Relaxed surfaces of CNb2Bi2 (P-3m1)

Miller indices refer to the conventional cell with roughly a = 3.3 Å, c = 9.7 Å. A slab's termination, or an adsorbate's site, needn't be the most stable one. Unless it was free, the lattice is the bulk crystal's, which may come from another functional.

A (0001) slab (2 Bi, 1 C and 2 Nb atoms), relaxed in r2SCAN:
5
Lattice="3.346 0 0 -1.673 2.8977 0 0 0 21.7873" pbc="T T F"
Bi 0 1.932 7.384
Nb 1.673 0.966 9.815
C 0 0 10.894
Nb 0 1.932 11.973
Bi 1.673 0.966 14.403
